Relaxed crystal structures

Li3NbO4 (Pmn21), relaxed in r2SCAN+rVV10:
{"group": "Pmn2_1", "cell": {"a": 6.504, "b": 5.599, "c": 4.819}, "sites": [["Li", "4b", 0.2452, 0.3398, 0.995], ["Li", "2a", 0.5, 0.8128, 0.9965], ["Nb", "2a", 0, 0.837, 0.0031], ["O", "4b", 0.2362, 0.6754, 0.8978], ["O", "2a", 0, 0.1555, 0.8986], ["O", "2a", 0.5, 0.1648, 0.889]]}

Li3NbO4 (I-42m), relaxed in r2SCAN+rVV10:
{"group": "I-42m", "cell": {"a": 4.489, "c": 8.866}, "sites": [["Li", "2a", 0, 0, 0], ["Li", "4d", 0, 0.5, 0.25], ["Nb", "2b", 0, 0, 0.5], ["O", "8i", 0.2387, 0.2387, 0.3796]]}

Li3NbO4 (P63mc), relaxed in r2SCAN+rVV10:
{"group": "P6_3mc", "cell": {"a": 6.479, "c": 4.815}, "sites": [["Li", "6c", 0.1595, 0.8405, 0], ["Nb", "2b", "1/3", "2/3", 0.4919], ["O", "2b", "1/3", "2/3", 0.1061], ["O", "6c", 0.1744, 0.8256, 0.5977]]}

Li3NbO4 (C2/m), relaxed in r2SCAN+rVV10:
{"group": "C2/m", "cell": {"a": 8.675, "b": 6.619, "c": 7.322, "beta": 126.23}, "sites": [["Nb", "4i", 0.23, 0, 0.1669], ["O", "4i", 0.0337, 0, 0.8473], ["O", "8j", 0.2875, 0.239, 0.3286], ["O", "4i", 0.4415, 0, 0.1569], ["Li", "4i", 0.6827, 0, 0.1785], ["Li", "8j", 0.4498, 0.2595, 0.6561]]}

Na3NbO4 (C2/m), relaxed in r2SCAN+rVV10:
{"group": "C2/m", "cell": {"a": 9.225, "b": 7.446, "c": 8.105, "beta": 125.84}, "sites": [["Nb", "4i", 0.2216, 0, 0.1616], ["O", "4i", 0.0439, 0, 0.8717], ["O", "8j", 0.2748, 0.213, 0.3102], ["O", "4i", 0.4217, 0, 0.1567], ["Na", "4i", 0.6933, 0, 0.1745], ["Na", "8j", 0.4559, 0.256, 0.6594]]}

K3TaO4 (C2/m), relaxed in r2SCAN+rVV10:
{"group": "C2/m", "cell": {"a": 11.888, "b": 14.162, "c": 6.386, "beta": 109.26}, "sites": [["Ta", "4g", 0, 0.1229, 0], ["Ta", "4i", 0.2478, 0, 0.0381], ["O", "4i", 0.1053, 0, 0.1808], ["O", "8j", 0.1186, 0.102, 0.8435], ["O", "8j", 0.0897, 0.212, 0.2076], ["O", "8j", 0.3378, 0.0983, 0.2229], ["O", "4i", 0.3279, 0, 0.8265], ["K", "4g", 0, 0.3747, 0], ["K", "4e", 0.25, 0.25, 0], ["K", "2c", 0, 0, 0.5], ["K", "2d", 0, 0.5, 0.5], ["K", "4h", 0, 0.2607, 0.5], ["K", "8j", 0.2396, 0.1245, 0.5295]]}

Li3NbO4 (P-1), relaxed in r2SCAN+rVV10:
{"group": "P-1", "cell": {"a": 6.816, "b": 5.787, "c": 5.453, "alpha": 121.7, "beta": 107.79, "gamma": 91.17}, "sites": [["Nb", "2i", 0.2036, 0.0622, 0.293], ["O", "2i", 0.948, 0.1934, 0.2291], ["O", "2i", 0.4235, 0.1916, 0.2352], ["O", "2i", 0.1922, 0.7186, 0.2465], ["O", "2i", 0.3036, 0.2843, 0.7278], ["Li", "2i", 0.4183, 0.5089, 0.1969], ["Li", "2i", 0.942, 0.5336, 0.2325], ["Li", "2i", 0.682, 0.0572, 0.2446]]}

Li3TaO4 (C2/m), relaxed in r2SCAN+rVV10:
{"group": "C2/m", "cell": {"a": 8.662, "b": 6.601, "c": 7.342, "beta": 126.06}, "sites": [["Ta", "4i", 0.2282, 0, 0.1669], ["O", "4i", 0.0314, 0, 0.8474], ["O", "8j", 0.2885, 0.2395, 0.3296], ["O", "4i", 0.4391, 0, 0.1543], ["Li", "4i", 0.6808, 0, 0.1787], ["Li", "8j", 0.4503, 0.2594, 0.6549]]}

Li3NbO4 (C2/m), relaxed in r2SCAN+rVV10:
{"group": "C2/m", "cell": {"a": 8.668, "b": 6.632, "c": 5.905, "beta": 89.99}, "sites": [["Nb", "4i", 0.1467, 0, 0.1667], ["O", "4i", 0.1101, 0, 0.847], ["O", "8j", 0.1236, 0.2382, 0.3287], ["O", "4i", 0.3636, 0, 0.1569], ["Li", "4i", 0.5948, 0, 0.1796], ["Li", "8j", 0.1207, 0.2435, 0.6573]]}

Li3NbO4 (I-43m), relaxed in PBE0:
{"group": "I-43m", "cell": {"a": 8.387}, "sites": [["Li", "24g", 0.3788, 0.3788, 0.1057], ["Nb", "8c", 0.1403, 0.1403, 0.1403], ["O", "8c", 0.8873, 0.8873, 0.8873], ["O", "24g", 0.1228, 0.1228, 0.3614]]}

Li3NbO4 (Pmn21), relaxed in PBE0:
{"group": "Pmn2_1", "cell": {"a": 6.493, "b": 5.593, "c": 4.942}, "sites": [["Li", "4b", 0.2464, 0.3392, 0.995], ["Li", "2a", 0.5, 0.8153, 0.9962], ["Nb", "2a", 0, 0.8361, 0.0014], ["O", "4b", 0.2341, 0.6766, 0.8917], ["O", "2a", 0, 0.1513, 0.8925], ["O", "2a", 0.5, 0.1665, 0.8746]]}
